Relaxed surfaces of Ta2CIn (P63/mmc)

Miller indices refer to the conventional cell with roughly a = 3.1 Å, c = 30.0 Å. A slab's termination, or an adsorbate's site, needn't be the most stable one. Unless it was free, the lattice is the bulk crystal's, which may come from another functional.

A (0001) slab (4 C, 4 In and 8 Ta atoms), relaxed in r2SCAN:
16
Lattice="3.1376 0 0 -1.5688 2.7173 0 0 0 42.1159" pbc="T T F"
In 0 1.812 7.399
Ta 1.569 0.906 9.867
C 0 0 11.097
Ta 0 1.812 12.324
Ta 1.569 0.906 14.78
C 0 0 16.013
Ta 0 1.812 17.242
In 1.569 0.906 19.641
In 1.569 0.906 22.475
Ta 0 1.812 24.874
C 0 0 26.103
Ta 1.569 0.906 27.336
Ta 0 1.812 29.792
C 0 0 31.019
Ta 1.569 0.906 32.249
In 0 1.812 34.716

A (0001) slab (4 C, 4 In and 8 Ta atoms), relaxed in RPBE:
16
Lattice="3.171 0 0 -1.5855 2.7461 0 0 0 42.4236" pbc="T T F"
In 0 1.831 7.378
Ta 1.585 0.915 9.914
C 0 0 11.142
Ta 0 1.831 12.372
Ta 1.585 0.915 14.856
C 0 0 16.092
Ta 0 1.831 17.321
In 1.585 0.915 19.765
In 1.585 0.915 22.659
Ta 0 1.831 25.102
C 0 0 26.332
Ta 1.585 0.915 27.568
Ta 0 1.831 30.052
C 0 0 31.282
Ta 1.585 0.915 32.51
In 0 1.831 35.045

A (0001) slab with CO added as an adsorbate (17 C, 16 In, 1 O and 32 Ta atoms), relaxed in RPBE with the first 32 atoms held:
66
Lattice="6.3419 0 0 -3.171 5.4923 0 0 0 42.4236" pbc="T T F"
In 0 1.831 6.128
In 3.171 1.831 6.128
In -1.585 4.577 6.128
In 1.585 4.577 6.128
Ta 1.585 0.915 8.664
Ta 4.756 0.915 8.664
Ta 0 3.662 8.664
Ta 3.171 3.662 8.664
C 0 0 9.892
C 3.171 0 9.892
C -1.585 2.746 9.892
C 1.585 2.746 9.892
Ta 0 1.831 11.122
Ta 3.171 1.831 11.122
Ta -1.585 4.577 11.122
Ta 1.585 4.577 11.122
Ta 1.585 0.915 13.606
Ta 4.756 0.915 13.606
Ta 0 3.662 13.606
Ta 3.171 3.662 13.606
C 0 0 14.842
C 3.171 0 14.842
C -1.585 2.746 14.842
C 1.585 2.746 14.842
Ta 0 1.831 16.071
Ta 3.171 1.831 16.071
Ta -1.585 4.577 16.071
Ta 1.585 4.577 16.071
In 1.585 0.915 18.515
In 4.756 0.915 18.515
In 0 3.662 18.515
In 3.171 3.662 18.515
In 1.585 0.915 21.414
In 4.756 0.915 21.414
In 0 3.662 21.414
In 3.171 3.662 21.414
Ta 0 1.831 23.863
Ta 3.171 1.831 23.863
Ta -1.585 4.577 23.863
Ta 1.585 4.577 23.863
C 0 0 25.092
C 3.171 0 25.092
C -1.585 2.746 25.092
C 1.585 2.746 25.092
Ta 1.585 0.915 26.324
Ta 4.756 0.915 26.324
Ta 0 3.661 26.324
Ta 3.171 3.661 26.324
Ta 0 1.831 28.809
Ta 3.171 1.831 28.809
Ta -1.586 4.577 28.809
Ta 1.586 4.577 28.809
C 0 0 30.036
C 3.171 0 30.035
C -1.586 2.746 30.035
C 1.586 2.746 30.035
Ta 1.585 0.915 31.261
Ta 4.756 0.915 31.261
Ta 0 3.661 31.26
Ta 3.171 3.661 31.261
In 0 1.831 33.802
In 3.171 1.83 33.802
In -1.585 4.577 33.801
In 1.585 4.577 33.801
C 0 2.005 38.577
O 0 3.044 39.045
